Relaxed surfaces of Mg3In2S6 (R3)

Miller indices refer to the conventional cell with roughly a = 7.0 Å, c = 19.5 Å. A slab's termination, or an adsorbate's site, needn't be the most stable one. Unless it was free, the lattice is the bulk crystal's, which may come from another functional.

A (11-20) slab (6 In, 9 Mg and 18 S atoms), relaxed in r2SCAN+rVV10 with the first 11 atoms held:
33
Lattice="7.5672 0 0 1.1992 10.1986 0 0 0 22.5329" pbc="T T F"
In 3.788 0.003 10.641
S 5.898 1.32 10.641
S 3.72 4.685 10.641
In 7.047 6.763 10.641
S 1.618 8.098 10.641
S 2.052 1.368 11.737
Mg 3.361 6.736 11.743
Mg 5.4 3.471 11.761
S 7.583 4.629 11.764
S 5.405 8.118 11.892
Mg 1.205 10.19 11.889
S 0.301 0.137 6.896
S 4.406 2.784 7.101
S 2.826 6.388 7.11
In 2.337 1.48 7.549
In 0.943 5.203 7.879
Mg 6.299 1.578 8.118
S 6.454 6.443 8.244
Mg 2.427 8.537 8.24
Mg 4.406 4.918 8.348
S 4.685 9.574 8.325
S 0.74 3.018 8.733
S 4.808 3.021 14.124
S 2.695 6.429 14.12
S 8.122 9.708 14.126
In 2.704 1.543 14.154
In 8.04 5.187 14.169
Mg 6.682 1.695 14.887
Mg 4.667 5.312 14.914
Mg 2.552 8.733 14.916
S 1.06 3.033 15.303
S 4.474 9.889 15.521
S 6.576 6.396 15.595

A (10-10) slab (12 In, 18 Mg and 36 S atoms), relaxed in r2SCAN+rVV10 with the first 22 atoms held:
66
Lattice="6.9418 0 0 0 19.2561 0 0 0 24.5332" pbc="T T F"
S 4.594 8.884 11.178
Mg 4.573 12.838 11.193
Mg 4.719 0 11.257
S 4.567 2.465 11.341
In 0 3.14 11.267
S 0 5.662 11.267
In 0 9.633 11.267
S 0 12.12 11.267
S 4.722 15.302 11.283
S 0 18.475 11.267
Mg 4.591 6.419 11.351
Mg 1.102 0 13.197
S 1.123 15.302 13.182
S 1.251 2.465 13.287
S 3.471 5.637 13.271
Mg 1.248 6.419 13.261
S 1.096 8.884 13.345
In 3.471 9.559 13.271
S 3.471 12.08 13.271
In 3.471 16.052 13.271
S 3.471 18.539 13.271
Mg 1.12 12.838 13.355
S 0.123 11.638 6.908
S 0.055 6.743 7.03
S 4.486 2.507 7.09
S 4.083 9.027 7.068
S 4.688 15.231 7.212
S 0.102 18.535 7.284
Mg 4.628 6.77 7.407
In 6.455 9.229 7.366
Mg 5.05 12.751 7.474
Mg 4.875 0.296 7.62
In 6.693 16.325 8.074
Mg 1.272 11.879 9.032
S 1.127 2.522 9.179
In 3.544 3.183 9.169
Mg 1.134 6.61 9.176
S 3.6 12.183 9.194
S 1.158 14.784 9.182
S 3.445 5.705 9.257
S 1.283 9.147 9.301
In 3.371 15.776 9.281
S 3.469 18.356 9.257
Mg 1.177 0.095 9.37
S 4.459 2.534 14.715
In 6.769 3.157 15.201
S 6.874 18.54 15.182
Mg 4.613 0.173 15.302
S 6.92 5.671 15.3
Mg 4.494 6.271 15.337
S 4.57 15.258 15.327
In 6.923 16.028 15.26
Mg 4.79 12.745 15.358
S 4.363 8.846 15.457
S 0.213 12.336 15.52
In 3.168 2.734 16.86
In 2.596 9.945 16.857
Mg 1.636 13.67 16.94
Mg 1.474 6.421 17.094
Mg 1.436 18.857 17.085
S 0.759 2.196 17.252
S 3.506 5.163 17.35
S 1.266 16.023 17.313
S 3.472 12.159 17.35
S 3.695 0.318 17.53
S 1.016 8.592 17.913

A (02-21) slab (8 In, 12 Mg and 24 S atoms), relaxed in r2SCAN+rVV10 with the first 15 atoms held:
44
Lattice="6.9418 0 0 -3.4709 12.9928 0 0 0 26.011" pbc="T T F"
S 4.722 8.157 11.234
S 0 11.294 11.707
Mg -2.222 12.067 11.818
S 1.096 1.497 12.281
In 3.471 2.176 12.312
S 3.471 4.667 12.701
Mg 1.12 5.402 12.901
S 1.123 7.864 13.11
In 3.471 8.59 13.314
S 3.471 11.048 13.697
Mg 1.102 11.768 13.735
S 4.722 1.197 14.203
S 0 4.334 14.677
Mg 4.719 5.107 14.788
S 4.567 7.53 15.251
S 4.295 9.42 7.345
S 0.191 11.97 7.762
S 1.043 2.549 8.067
Mg 1.627 0.201 8.171
In -0.471 9.691 8.287
S 3.724 5.6 8.662
Mg 1.472 4.875 8.852
In 3.305 8.023 9.039
S 0.843 7.841 9.081
S 3.556 12.233 9.726
Mg 1.175 12.455 9.933
S 4.411 1.932 10.085
In -0.06 2.174 10.219
S 0.053 4.738 10.82
Mg 4.766 5.687 10.817
In 0.057 7.949 15.348
S 1.161 1.062 15.605
S 0.097 10.549 15.734
Mg -2.198 11.571 15.781
In 3.424 1.721 16.206
Mg 1.332 4.656 16.661
S 3.695 4.176 16.791
S 0.428 6.792 17.512
Mg 1.44 11.451 17.502
In -0.087 1.073 17.767
Mg -1.211 4.963 17.86
S 3.754 11.546 18.029
S 4.368 0.694 18.211
S 0.38 3.333 18.605

A (10-14) slab (6 In, 9 Mg and 18 S atoms), relaxed in r2SCAN+rVV10 with the first 13 atoms held:
33
Lattice="6.9418 0 0 0 10.2689 0 0 0 26.8849" pbc="T T F"
In 3.471 0.445 11.586
Mg 1.248 5.569 11.583
S 1.123 10.176 12.115
S 3.471 5.088 12.199
Mg 4.573 7.083 12.796
In 0 1.963 12.896
S 0 6.692 13.402
S 4.567 1.598 13.469
Mg 1.12 8.771 14.147
S 1.251 3.117 14.685
S 3.471 8.232 14.686
In 0 5.138 15.343
Mg 4.719 10.261 15.341
S 1.072 3.652 7.03
In 0.048 5.287 8.346
S 4.532 5.229 8.359
Mg 1.478 2.474 9.013
S 3.657 1.726 9.508
S 1.061 7.121 9.635
In 3.502 6.81 9.886
Mg 4.572 3.741 10.444
S 0.083 3.505 10.782
S 4.743 8.624 10.882
S 4.573 4.529 15.324
S 0.046 9.957 15.816
In 3.41 6.363 16.519
Mg 1.271 1.541 16.741
S 0.953 6.61 17.012
S 3.596 1.173 17.131
Mg 4.737 3.244 17.56
S 0.085 2.961 18.303
Mg 1.472 4.799 18.574
S 3.816 5.307 18.736
